Relaxed crystal structures

Nd2AgHg3 (Fmmm), relaxed in r2SCAN:
{"group": "Fmmm", "cell": {"a": 7.031, "b": 9.854, "c": 17.077}, "sites": [["Nd", "8f", 0.25, 0.25, 0.25], ["Nd", "8g", 0.2489, 0, 0], ["Ag", "8i", 0, 0, 0.1667], ["Hg", "8i", 0, 0, 0.331], ["Hg", "16m", 0, 0.2463, 0.0846]]}

Y4AgHg3 (Im-3m), relaxed in r2SCAN:
{"group": "Im-3m", "cell": {"a": 7.37}, "sites": [["Y", "8c", 0.25, 0.25, 0.25], ["Ag", "2a", 0, 0, 0], ["Hg", "6b", 0, 0.5, 0.5]]}

Zr5AgHg2 (I4/mcm), relaxed in r2SCAN:
{"group": "I4/mcm", "cell": {"a": 11.343, "c": 5.387}, "sites": [["Zr", "4b", 0, 0.5, 0.25], ["Zr", "16k", 0.08, 0.221, 0], ["Ag", "4a", 0, 0, 0.25], ["Hg", "8h", 0.1642, 0.6642, 0]]}

Zr5AgHg2 (P-4m2), relaxed in r2SCAN:
{"group": "P-4m2", "cell": {"a": 5.499, "c": 5.625}, "sites": [["Ag", "1a", 0, 0, 0], ["Zr", "1d", 0, 0, 0.5], ["Zr", "4k", 0.2533, 0.5, 0.244], ["Hg", "2g", 0, 0.5, 0.7467]]}

Sc5AgHg2 (I4/mcm), relaxed in r2SCAN:
{"group": "I4/mcm", "cell": {"a": 11.26, "c": 5.511}, "sites": [["Sc", "4b", 0, 0.5, 0.25], ["Sc", "16k", 0.0815, 0.2169, 0], ["Ag", "4a", 0, 0, 0.25], ["Hg", "8h", 0.1626, 0.6626, 0]]}

Zr5AgHg2 (I4/mmm), relaxed in r2SCAN:
{"group": "I4/mmm", "cell": {"a": 6.289, "c": 8.547}, "sites": [["Ag", "2a", 0, 0, 0], ["Zr", "2b", 0, 0, 0.5], ["Zr", "8f", 0.25, 0.25, 0.25], ["Hg", "4c", 0, 0.5, 0]]}

Zr5AgHg2 (P42/mcm), relaxed in r2SCAN:
{"group": "P4_2/mcm", "cell": {"a": 7.77, "c": 5.597}, "sites": [["Ag", "2b", 0, 0, 0.25], ["Zr", "2d", 0.5, 0.5, 0.25], ["Zr", "8n", 0.3675, 0.8828, 0], ["Hg", "4i", 0.2534, 0.2534, 0]]}

Hf5AgHg2 (P42/mcm), relaxed in r2SCAN:
{"group": "P4_2/mcm", "cell": {"a": 7.698, "c": 5.509}, "sites": [["Ag", "2b", 0, 0, 0.25], ["Hf", "2d", 0.5, 0.5, 0.25], ["Hf", "8n", 0.3692, 0.8827, 0], ["Hg", "4i", 0.2523, 0.2523, 0]]}

Zr4AgHg3 (I4/mmm), relaxed in r2SCAN:
{"group": "I4/mmm", "cell": {"a": 6.289, "c": 8.493}, "sites": [["Ag", "2a", 0, 0, 0], ["Hg", "2b", 0, 0, 0.5], ["Zr", "8f", 0.25, 0.25, 0.25], ["Hg", "4c", 0, 0.5, 0]]}

Zr3AgHg2 (Cmmm), relaxed in r2SCAN:
{"group": "Cmmm", "cell": {"a": 4.402, "b": 13.223, "c": 4.284}, "sites": [["Ag", "2a", 0, 0, 0], ["Hg", "4i", 0, 0.3378, 0], ["Zr", "2c", 0.5, 0, 0.5], ["Zr", "4j", 0, 0.1654, 0.5]]}

Zr5AgHg2 (P42/mcm), relaxed in PBEsol:
{"group": "P4_2/mcm", "cell": {"a": 7.685, "c": 5.528}, "sites": [["Ag", "2b", 0, 0, 0.25], ["Zr", "2d", 0.5, 0.5, 0.25], ["Zr", "8n", 0.3681, 0.8819, 0], ["Hg", "4i", 0.253, 0.253, 0]]}
